Relaxed structures: F-43m AlP(110) on Pnnm RuAs2(010)

3 cells of AlP(110) on 4 of RuAs2(010), with [001] along [100]; the film is strained by +3.2% and −0.7% in the plane and −0.2% along its normal. The learned potential PET-MAD placed the film on the substrate, for up to three pairs of terminations. DFT then relaxed up to 6 Å on each side of the interface, with the rest of the substrate held and the rest of the film rigid, and the same atoms of each slab alone.

The interface (30 Al, 64 As, 30 P and 32 Ru atoms), relaxed in r2SCAN+rVV10:
156
Lattice="0 5.4274 0 -11.9666 0 0 0 0 56" pbc="T T F"
As -11.964 4.524 6.802
As -8.973 4.524 6.802
As -5.981 4.524 6.802
As -2.989 4.524 6.802
Ru -10.47 2.789 7.746
Ru -7.478 2.789 7.746
Ru -4.487 2.789 7.746
Ru -1.495 2.789 7.746
As -11.96 0.959 8.459
As -8.968 0.959 8.459
As -5.976 0.959 8.459
As -2.985 0.959 8.459
As -10.465 3.649 9.927
As -7.473 3.649 9.927
As -4.481 3.649 9.927
As -1.49 3.649 9.927
Ru -11.96 0.01 10.741
Ru -8.969 0.01 10.741
Ru -5.977 0.01 10.741
Ru -2.985 0.01 10.741
As -10.465 1.773 11.57
As -7.473 1.773 11.57
As -4.481 1.773 11.57
As -1.49 1.773 11.57
As -8.975 4.502 13
As -5.983 4.502 13
As -2.992 4.502 13
As 0 4.502 13
Ru -10.471 2.714 13.827
Ru -7.479 2.714 13.827
Ru -4.487 2.714 13.827
Ru -1.496 2.714 13.827
As -8.975 0.925 14.653
As -5.983 0.925 14.653
As -2.992 0.925 14.653
As 0 0.925 14.653
As -10.471 3.639 16.096
As -7.479 3.639 16.096
As -4.487 3.639 16.096
As -1.496 3.639 16.096
Ru -8.975 0 16.923
Ru -5.983 0 16.923
Ru -2.992 0 16.923
Ru 0 0 16.923
As -10.471 1.789 17.75
As -7.479 1.789 17.75
As -4.487 1.789 17.75
As -1.496 1.789 17.75
As -8.975 4.502 19.192
As -5.983 4.502 19.192
As -2.992 4.502 19.192
As 0 4.502 19.192
Ru -10.471 2.714 20.019
Ru -7.479 2.714 20.019
Ru -4.487 2.714 20.019
Ru -1.496 2.714 20.019
As -8.975 0.925 20.846
As -5.983 0.925 20.846
As -2.992 0.925 20.846
As 0 0.925 20.846
As -10.471 3.639 22.289
As -7.479 3.639 22.289
As -4.487 3.639 22.289
As -1.496 3.639 22.289
Ru -8.975 0 23.116
Ru -5.983 0 23.116
Ru -2.992 0 23.116
Ru 0 0 23.116
As -10.471 1.789 23.943
As -7.479 1.789 23.943
As -4.487 1.789 23.943
As -1.496 1.789 23.943
As -11.965 4.521 25.398
As -8.978 4.521 25.398
As -5.981 4.483 25.368
As -2.995 4.482 25.368
Ru -10.472 2.744 26.221
Ru -7.494 2.728 26.201
Ru -4.488 2.697 26.187
Ru -1.482 2.728 26.201
As -5.994 0.913 27.012
As -2.983 0.913 27.012
As -11.958 0.949 27.073
As -8.985 0.949 27.073
As -4.489 3.603 28.419
As -7.466 3.688 28.443
As -1.512 3.688 28.443
As -10.472 3.714 28.503
Ru -5.909 0.015 29.212
Ru -3.068 0.015 29.212
Ru -8.915 0.093 29.372
Ru -0.063 0.093 29.372
As -7.335 1.843 30.036
As -1.642 1.843 30.036
As -10.472 1.846 30.098
As -4.489 1.805 30.128
P -4.49 4.72 31.584
P -8.568 4.704 31.717
P -0.412 4.704 31.717
Al -6.575 3.405 31.862
Al -2.405 3.405 31.861
Al -10.473 3.365 32.053
Al -4.49 0.651 33.579
Al -8.483 0.626 33.665
Al -0.497 0.626 33.665
P -6.485 1.966 33.717
P -2.496 1.966 33.717
P -10.473 1.913 33.85
Al -6.467 3.352 35.638
Al -2.514 3.351 35.638
P -8.462 4.678 35.613
P -4.49 4.709 35.569
P -0.518 4.678 35.613
Al -10.473 3.377 35.677
Al -8.479 0.629 37.553
Al -4.49 0.629 37.553
Al -0.501 0.629 37.553
P -10.473 1.961 37.553
P -6.484 1.961 37.553
P -2.496 1.961 37.553
Al -10.473 3.342 39.48
Al -6.484 3.342 39.48
Al -2.496 3.342 39.48
P -8.479 4.674 39.48
P -4.49 4.674 39.48
P -0.501 4.674 39.48
Al -8.479 0.629 41.407
Al -4.49 0.629 41.407
Al -0.501 0.629 41.407
P -10.473 1.961 41.407
P -6.484 1.961 41.407
P -2.496 1.961 41.407
Al -10.473 3.342 43.335
Al -6.484 3.342 43.335
Al -2.496 3.342 43.335
P -8.479 4.674 43.335
P -4.49 4.674 43.335
P -0.501 4.674 43.335
Al -8.478 0.642 45.239
Al -4.489 0.642 45.239
Al -0.5 0.642 45.239
P -10.474 1.985 45.274
P -6.485 1.985 45.274
P -2.496 1.985 45.274
P -8.481 4.673 47.177
P -4.492 4.673 47.177
P -0.503 4.673 47.177
Al -10.474 3.342 47.259
Al -6.486 3.342 47.259
Al -2.497 3.342 47.259
Al -8.483 1.029 48.682
Al -4.494 1.029 48.682
Al -0.505 1.029 48.682
P -10.477 2.097 49.265
P -6.488 2.097 49.265
P -2.499 2.097 49.265

The strained slab of F-43m AlP(110) alone (30 Al and 30 P atoms), relaxed in r2SCAN+rVV10:
60
Lattice="0 5.4274 0 -11.9666 0 0 0 0 30.72" pbc="T T F"
P -8.479 4.816 6.539
P -4.491 4.816 6.539
P -0.502 4.816 6.539
Al -10.476 3.751 7.125
Al -6.487 3.751 7.124
Al -2.498 3.751 7.124
Al -8.477 0.637 8.546
Al -4.488 0.637 8.546
Al -0.499 0.637 8.546
P -10.472 1.965 8.629
P -6.483 1.965 8.629
P -2.495 1.965 8.629
P -8.48 4.703 10.529
P -4.491 4.702 10.529
P -0.502 4.702 10.529
Al -10.475 3.362 10.567
Al -6.487 3.362 10.567
Al -2.497 3.362 10.567
Al -8.483 0.633 12.469
Al -4.494 0.633 12.469
Al -0.505 0.633 12.469
P -10.477 1.964 12.47
P -6.488 1.964 12.47
P -2.499 1.964 12.47
Al -10.477 3.346 14.397
Al -6.488 3.346 14.397
Al -2.499 3.346 14.397
P -8.483 4.678 14.397
P -4.494 4.678 14.397
P -0.505 4.678 14.397
Al -8.483 0.633 16.324
Al -4.494 0.633 16.324
Al -0.505 0.633 16.324
P -10.477 1.964 16.324
P -6.488 1.964 16.324
P -2.499 1.964 16.324
Al -10.477 3.346 18.251
Al -6.488 3.346 18.251
Al -2.499 3.346 18.251
P -8.483 4.678 18.252
P -4.494 4.678 18.252
P -0.505 4.678 18.252
Al -8.482 0.646 20.156
Al -4.493 0.646 20.156
Al -0.504 0.646 20.156
P -10.477 1.989 20.19
P -6.489 1.989 20.19
P -2.5 1.989 20.19
P -8.485 4.677 22.094
P -4.496 4.677 22.094
P -0.507 4.677 22.094
Al -10.478 3.346 22.175
Al -6.489 3.346 22.175
Al -2.5 3.346 22.175
Al -8.486 1.033 23.599
Al -4.497 1.033 23.599
Al -0.509 1.033 23.599
P -10.481 2.101 24.181
P -6.492 2.101 24.181
P -2.503 2.101 24.181
